Relaxed structures from a DFT study of CHF3 adsorbed on Rh(111)

They can include metastable forms and reference structures, such as a clean host or a free molecule. Learned potentials proposed many of the starting structures, and made any amorphous part.

A slab (CF3HRh64), relaxed in rev-vdW-DF2 with the first 32 atoms held:
69
Lattice="10.7803 0 0 -5.3901 9.336 0 0 0 25" pbc="T T F"
Rh 0 1.556 6
Rh 2.695 1.556 6
Rh 5.39 1.556 6
Rh 8.085 1.556 6
Rh -1.347 3.89 6
Rh 1.347 3.89 6
Rh 4.043 3.89 6
Rh 6.738 3.89 6
Rh -2.695 6.224 6
Rh 0 6.224 6
Rh 2.695 6.224 6
Rh 5.39 6.224 6
Rh -4.043 8.558 6
Rh -1.348 8.558 6
Rh 1.348 8.558 6
Rh 4.043 8.558 6
Rh 1.347 0.778 8.2
Rh 4.043 0.778 8.2
Rh 6.738 0.778 8.2
Rh 9.433 0.778 8.2
Rh 0 3.112 8.2
Rh 2.695 3.112 8.2
Rh 5.39 3.112 8.2
Rh 8.085 3.112 8.2
Rh -1.347 5.446 8.2
Rh 1.347 5.446 8.2
Rh 4.043 5.446 8.2
Rh 6.738 5.446 8.2
Rh -2.695 7.78 8.2
Rh 0 7.78 8.2
Rh 2.695 7.78 8.2
Rh 5.39 7.78 8.2
Rh 2.689 0.002 10.364
Rh 5.384 0.003 10.367
Rh 8.079 0.004 10.367
Rh 10.774 0.003 10.367
Rh 1.341 2.338 10.366
Rh 4.037 2.338 10.366
Rh 6.732 2.337 10.367
Rh 9.427 2.337 10.367
Rh -0.006 4.672 10.367
Rh 2.689 4.671 10.368
Rh 5.384 4.672 10.367
Rh 8.079 4.672 10.367
Rh -1.353 7.005 10.367
Rh 1.342 7.005 10.367
Rh 4.037 7.005 10.367
Rh 6.732 7.006 10.367
Rh -0.008 1.56 12.533
Rh 2.687 1.558 12.528
Rh 5.382 1.56 12.533
Rh 8.077 1.56 12.533
Rh -1.356 3.894 12.533
Rh 1.338 3.894 12.534
Rh 4.036 3.894 12.534
Rh 6.73 3.894 12.533
Rh -2.703 6.229 12.533
Rh -0.008 6.229 12.532
Rh 2.687 6.23 12.532
Rh 5.382 6.229 12.532
Rh -4.05 8.563 12.533
Rh -1.356 8.563 12.533
Rh 1.339 8.563 12.533
Rh 4.035 8.563 12.533
H 2.669 2.132 15.448
F 1.582 3.795 15.816
F 3.773 3.782 15.826
C 2.672 3.037 16.078
F 2.664 2.717 17.384

A slab (CF3HRh64), relaxed in rev-vdW-DF2 with the first 32 atoms held:
69
Lattice="10.7803 0 0 -5.3901 9.336 0 0 0 25" pbc="T T F"
Rh 0 1.556 6
Rh 2.695 1.556 6
Rh 5.39 1.556 6
Rh 8.085 1.556 6
Rh -1.347 3.89 6
Rh 1.347 3.89 6
Rh 4.043 3.89 6
Rh 6.738 3.89 6
Rh -2.695 6.224 6
Rh 0 6.224 6
Rh 2.695 6.224 6
Rh 5.39 6.224 6
Rh -4.043 8.558 6
Rh -1.348 8.558 6
Rh 1.348 8.558 6
Rh 4.043 8.558 6
Rh 1.347 0.778 8.2
Rh 4.043 0.778 8.2
Rh 6.738 0.778 8.2
Rh 9.433 0.778 8.2
Rh 0 3.112 8.2
Rh 2.695 3.112 8.2
Rh 5.39 3.112 8.2
Rh 8.085 3.112 8.2
Rh -1.347 5.446 8.2
Rh 1.347 5.446 8.2
Rh 4.043 5.446 8.2
Rh 6.738 5.446 8.2
Rh -2.695 7.78 8.2
Rh 0 7.78 8.2
Rh 2.695 7.78 8.2
Rh 5.39 7.78 8.2
Rh 2.689 0.003 10.367
Rh 5.384 0.003 10.367
Rh 8.079 0.004 10.365
Rh 10.775 0.004 10.367
Rh 1.342 2.337 10.367
Rh 4.037 2.337 10.367
Rh 6.732 2.337 10.367
Rh 9.427 2.337 10.367
Rh -0.006 4.671 10.367
Rh 2.689 4.671 10.367
Rh 5.384 4.671 10.366
Rh 8.079 4.671 10.366
Rh -1.353 7.005 10.367
Rh 1.342 7.005 10.367
Rh 4.037 7.004 10.365
Rh 6.732 7.005 10.367
Rh -0.008 1.562 12.534
Rh 2.688 1.561 12.532
Rh 5.383 1.56 12.533
Rh 8.077 1.56 12.532
Rh -1.356 3.895 12.533
Rh 1.34 3.895 12.533
Rh 4.035 3.895 12.533
Rh 6.73 3.895 12.533
Rh -2.703 6.228 12.532
Rh -0.008 6.229 12.533
Rh 2.688 6.229 12.534
Rh 5.381 6.229 12.533
Rh -4.049 8.561 12.534
Rh -1.354 8.562 12.533
Rh 1.34 8.563 12.533
Rh 4.032 8.561 12.528
H 4.511 8.795 15.413
F -0.022 1.242 15.825
F -4.293 8.694 15.821
C 5.277 9.249 16.064
F 4.978 9.069 17.363

A slab (CF3HRh64), relaxed in rev-vdW-DF2 with the first 32 atoms held:
69
Lattice="10.7803 0 0 -5.3901 9.336 0 0 0 25" pbc="T T F"
Rh 0 1.556 6
Rh 2.695 1.556 6
Rh 5.39 1.556 6
Rh 8.085 1.556 6
Rh -1.347 3.89 6
Rh 1.347 3.89 6
Rh 4.043 3.89 6
Rh 6.738 3.89 6
Rh -2.695 6.224 6
Rh 0 6.224 6
Rh 2.695 6.224 6
Rh 5.39 6.224 6
Rh -4.043 8.558 6
Rh -1.348 8.558 6
Rh 1.348 8.558 6
Rh 4.043 8.558 6
Rh 1.347 0.778 8.2
Rh 4.043 0.778 8.2
Rh 6.738 0.778 8.2
Rh 9.433 0.778 8.2
Rh 0 3.112 8.2
Rh 2.695 3.112 8.2
Rh 5.39 3.112 8.2
Rh 8.085 3.112 8.2
Rh -1.347 5.446 8.2
Rh 1.347 5.446 8.2
Rh 4.043 5.446 8.2
Rh 6.738 5.446 8.2
Rh -2.695 7.78 8.2
Rh 0 7.78 8.2
Rh 2.695 7.78 8.2
Rh 5.39 7.78 8.2
Rh 2.689 0.003 10.366
Rh 5.384 0.004 10.367
Rh 8.079 0.003 10.367
Rh 10.775 0.004 10.368
Rh 1.341 2.337 10.366
Rh 4.038 2.338 10.364
Rh 6.732 2.337 10.367
Rh 9.427 2.337 10.367
Rh -0.006 4.672 10.367
Rh 2.689 4.671 10.367
Rh 5.384 4.671 10.367
Rh 8.079 4.671 10.367
Rh -1.353 7.005 10.367
Rh 1.342 7.005 10.367
Rh 4.037 7.005 10.367
Rh 6.732 7.005 10.367
Rh -0.009 1.562 12.534
Rh 2.689 1.562 12.528
Rh 5.381 1.561 12.533
Rh 8.076 1.56 12.532
Rh -1.355 3.895 12.533
Rh 1.34 3.895 12.533
Rh 4.034 3.894 12.533
Rh 6.73 3.894 12.533
Rh -2.703 6.228 12.533
Rh -0.008 6.229 12.533
Rh 2.687 6.228 12.533
Rh 5.382 6.228 12.533
Rh -4.05 8.561 12.534
Rh -1.355 8.563 12.533
Rh 1.339 8.563 12.533
Rh 4.034 8.562 12.532
H 2.19 1.334 15.423
F 0.209 1.427 15.813
F -4.053 8.885 15.838
C 1.42 0.88 16.069
F 1.706 1.069 17.37

A slab (CF3HRh64), relaxed in rev-vdW-DF2 with the first 32 atoms held:
69
Lattice="10.7803 0 0 -5.3901 9.336 0 0 0 25" pbc="T T F"
Rh 0 1.556 6
Rh 2.695 1.556 6
Rh 5.39 1.556 6
Rh 8.085 1.556 6
Rh -1.347 3.89 6
Rh 1.347 3.89 6
Rh 4.043 3.89 6
Rh 6.738 3.89 6
Rh -2.695 6.224 6
Rh 0 6.224 6
Rh 2.695 6.224 6
Rh 5.39 6.224 6
Rh -4.043 8.558 6
Rh -1.348 8.558 6
Rh 1.348 8.558 6
Rh 4.043 8.558 6
Rh 1.347 0.778 8.2
Rh 4.043 0.778 8.2
Rh 6.738 0.778 8.2
Rh 9.433 0.778 8.2
Rh 0 3.112 8.2
Rh 2.695 3.112 8.2
Rh 5.39 3.112 8.2
Rh 8.085 3.112 8.2
Rh -1.347 5.446 8.2
Rh 1.347 5.446 8.2
Rh 4.043 5.446 8.2
Rh 6.738 5.446 8.2
Rh -2.695 7.78 8.2
Rh 0 7.78 8.2
Rh 2.695 7.78 8.2
Rh 5.39 7.78 8.2
Rh 2.689 0.004 10.367
Rh 5.385 0.004 10.365
Rh 8.079 0.003 10.367
Rh 10.774 0.003 10.367
Rh 1.342 2.337 10.367
Rh 4.037 2.337 10.367
Rh 6.732 2.337 10.367
Rh 9.427 2.337 10.367
Rh -0.006 4.671 10.367
Rh 2.689 4.671 10.367
Rh 5.384 4.671 10.366
Rh 8.079 4.671 10.367
Rh -1.354 7.004 10.365
Rh 1.342 7.005 10.367
Rh 4.037 7.005 10.367
Rh 6.732 7.005 10.367
Rh -0.009 1.561 12.532
Rh 2.687 1.562 12.534
Rh 5.383 1.56 12.533
Rh 8.077 1.56 12.533
Rh -1.356 3.895 12.533
Rh 1.339 3.895 12.533
Rh 4.035 3.895 12.533
Rh 6.73 3.894 12.533
Rh -2.702 6.229 12.533
Rh -0.009 6.229 12.534
Rh 2.687 6.229 12.533
Rh 5.382 6.228 12.532
Rh -4.052 8.561 12.534
Rh -1.353 8.561 12.528
Rh 1.339 8.563 12.534
Rh 4.034 8.562 12.533
H -1.836 8.812 15.42
F 2.69 1.258 15.817
F -3.811 8.705 15.835
C -2.603 9.268 16.068
F -2.299 9.102 17.368

A slab (CF3HRh64), relaxed in rev-vdW-DF2 with the first 32 atoms held:
69
Lattice="10.7803 0 0 -5.3901 9.336 0 0 0 25" pbc="T T F"
Rh 0 1.556 6
Rh 2.695 1.556 6
Rh 5.39 1.556 6
Rh 8.085 1.556 6
Rh -1.347 3.89 6
Rh 1.347 3.89 6
Rh 4.043 3.89 6
Rh 6.738 3.89 6
Rh -2.695 6.224 6
Rh 0 6.224 6
Rh 2.695 6.224 6
Rh 5.39 6.224 6
Rh -4.043 8.558 6
Rh -1.348 8.558 6
Rh 1.348 8.558 6
Rh 4.043 8.558 6
Rh 1.347 0.778 8.2
Rh 4.043 0.778 8.2
Rh 6.738 0.778 8.2
Rh 9.433 0.778 8.2
Rh 0 3.112 8.2
Rh 2.695 3.112 8.2
Rh 5.39 3.112 8.2
Rh 8.085 3.112 8.2
Rh -1.347 5.446 8.2
Rh 1.347 5.446 8.2
Rh 4.043 5.446 8.2
Rh 6.738 5.446 8.2
Rh -2.695 7.78 8.2
Rh 0 7.78 8.2
Rh 2.695 7.78 8.2
Rh 5.39 7.78 8.2
Rh 2.689 0.004 10.367
Rh 5.384 0.004 10.367
Rh 8.08 0.003 10.367
Rh 10.774 0.003 10.367
Rh 1.342 2.337 10.366
Rh 4.037 2.337 10.367
Rh 6.732 2.337 10.367
Rh 9.427 2.337 10.367
Rh -0.006 4.671 10.367
Rh 2.689 4.671 10.367
Rh 5.384 4.67 10.365
Rh 8.079 4.671 10.367
Rh -1.353 7.005 10.367
Rh 1.342 7.005 10.367
Rh 4.036 7.006 10.367
Rh 6.733 7.006 10.365
Rh -0.008 1.561 12.532
Rh 2.687 1.561 12.533
Rh 5.382 1.561 12.533
Rh 8.077 1.561 12.533
Rh -1.356 3.895 12.533
Rh 1.339 3.894 12.532
Rh 4.035 3.895 12.533
Rh 6.729 3.895 12.534
Rh -2.704 6.229 12.534
Rh -0.009 6.228 12.533
Rh 2.686 6.228 12.534
Rh 5.385 6.227 12.528
Rh -4.05 8.562 12.533
Rh -1.356 8.562 12.533
Rh 1.339 8.563 12.532
Rh 4.035 8.564 12.534
H 4.916 6.502 15.423
F 2.939 6.379 15.825
F 4.036 8.276 15.823
C 4.142 6.95 16.068
F 4.439 6.78 17.37
